Relaxed structures: Pm-3m CoAl(110) on P4/nmm SmSF(001)

4 cells of CoAl(110) on 3 of SmSF(001), with [001] along [110]; the film is strained by +2.9% and −2.9% in the plane and +0.5% along its normal. The learned potential PET-MAD placed the film on the substrate, for up to three pairs of terminations. DFT then relaxed up to 6 Å on each side of the interface, with the rest of the substrate held and the rest of the film rigid, and the same atoms of each slab alone.

The interface (24 Al, 24 Co, 18 F, 18 S and 18 Sm atoms), relaxed in r2SCAN+rVV10:
102
Lattice="3.8662 3.8662 0 -7.7325 3.8662 0 0 0 44.8" pbc="T T F"
S -5.793 3.867 7.182
S -1.927 3.867 7.182
S 1.939 3.867 7.182
Sm -3.858 1.929 8.111
Sm 0.008 1.929 8.111
Sm -3.858 5.796 8.111
F -1.929 1.933 9.616
F -7.725 3.866 9.616
F -3.859 3.866 9.616
F 0.008 3.866 9.616
F -5.796 5.8 9.616
F -1.929 5.8 9.616
Sm -5.801 3.866 11.139
Sm -1.935 3.866 11.139
Sm 1.931 3.866 11.139
S -3.866 1.933 11.944
S 0 1.933 11.944
S -3.866 5.799 11.944
S -5.799 3.866 13.963
S -1.933 3.866 13.963
S 1.933 3.866 13.963
Sm -3.866 1.933 14.821
Sm 0 1.933 14.821
Sm -3.866 5.799 14.821
F 0 0 16.38
F -1.933 1.933 16.38
F 1.933 1.933 16.38
F -3.866 3.866 16.38
F 0 3.866 16.38
F -1.933 5.799 16.38
Sm -5.799 3.866 17.939
Sm -1.933 3.866 17.939
Sm 1.933 3.866 17.939
S -3.866 1.933 18.797
S 0 1.933 18.797
S -3.866 5.799 18.797
S -5.799 3.866 20.817
S -1.933 3.866 20.817
S 1.933 3.866 20.817
Sm -3.879 5.813 21.637
Sm 0.019 5.781 21.636
Sm 0.003 1.93 21.705
F -1.973 1.924 23.229
F -3.861 3.86 23.183
F 0.011 3.907 23.227
F -5.743 5.794 23.237
F -1.926 5.795 23.183
F -3.862 7.676 23.236
Sm -1.904 3.84 24.628
Sm -5.804 3.87 24.635
Sm 1.951 3.849 25.123
S 0.008 1.925 25.478
S -3.991 2.061 25.698
S -3.706 5.638 25.702
Co 0.032 1.903 27.675
Co -4.838 2.906 27.699
Co -2.841 4.775 27.7
Al -2.381 2.359 27.755
Co 1.959 3.842 27.847
Al -0.425 4.316 27.753
Al -5.297 5.321 27.757
Al -3.386 7.231 27.755
Al -0.936 0.941 29.734
Al 0.993 2.871 29.734
Co -1.424 3.359 29.743
Al -3.838 3.839 29.696
Co -6.251 4.319 29.745
Al -1.904 5.772 29.695
Co 0.499 5.301 29.766
Co -4.308 6.243 29.766
Co 0.03 1.905 31.728
Al -2.391 2.392 31.74
Co -4.809 2.876 31.726
Co 1.963 3.838 31.736
Al -0.457 4.326 31.74
Co -2.864 4.8 31.726
Al -5.281 5.284 31.74
Al -3.349 7.216 31.74
Al -0.937 0.938 33.742
Al 0.997 2.871 33.742
Co -1.42 3.354 33.73
Al -3.836 3.838 33.742
Co -6.252 4.321 33.73
Co 0.514 5.287 33.73
Al -1.903 5.771 33.742
Co -4.319 6.254 33.73
Co 0.031 1.905 35.699
Al -2.385 2.388 35.739
Co -4.802 2.871 35.699
Co 1.964 3.838 35.699
Al -0.452 4.321 35.739
Co -2.869 4.804 35.699
Al -5.285 5.288 35.739
Al -3.352 7.221 35.739
Co -1.416 3.353 37.644
Co -6.249 4.319 37.644
Co 0.517 5.286 37.644
Co -4.316 6.253 37.644
Al -0.934 0.939 37.802
Al 0.999 2.872 37.802
Al -3.833 3.839 37.802
Al -1.9 5.772 37.802

The strained slab of Pm-3m CoAl(110) alone (24 Al and 24 Co atoms), relaxed in r2SCAN+rVV10:
48
Lattice="3.8662 3.8662 0 -7.7325 3.8662 0 0 0 24" pbc="T T F"
Al -2.361 2.364 6.891
Al -0.428 4.298 6.891
Al -5.261 5.264 6.891
Al -3.328 7.197 6.891
Co 0.055 1.881 7.08
Co -4.777 2.847 7.08
Co 1.989 3.814 7.08
Co -2.844 4.78 7.08
Al -0.912 0.915 8.988
Al 1.021 2.848 8.988
Co -1.395 3.331 9.008
Al -3.812 3.814 8.988
Co -6.228 4.297 9.008
Co 0.538 5.264 9.008
Al -1.878 5.747 8.988
Co -4.295 6.231 9.008
Co 0.054 1.881 11.001
Al -2.362 2.364 10.988
Co -4.779 2.848 11.001
Co 1.987 3.814 11.001
Al -0.429 4.297 10.988
Co -2.845 4.781 11.001
Al -5.262 5.264 10.988
Al -3.329 7.197 10.988
Al -0.913 0.914 13.001
Al 1.021 2.847 13.001
Co -1.396 3.331 12.99
Al -3.812 3.814 13.001
Co -6.229 4.297 12.99
Co 0.537 5.264 12.99
Al -1.879 5.747 13.001
Co -4.295 6.23 12.99
Co 0.055 1.881 14.959
Al -2.362 2.365 14.999
Co -4.778 2.848 14.959
Co 1.988 3.814 14.959
Al -0.428 4.298 14.999
Co -2.845 4.781 14.959
Al -5.261 5.264 14.999
Al -3.328 7.197 14.999
Co -1.392 3.329 16.904
Co -6.225 4.296 16.904
Co 0.541 5.262 16.904
Co -4.292 6.229 16.904
Al -0.91 0.916 17.061
Al 1.023 2.849 17.061
Al -3.809 3.816 17.061
Al -1.876 5.749 17.061
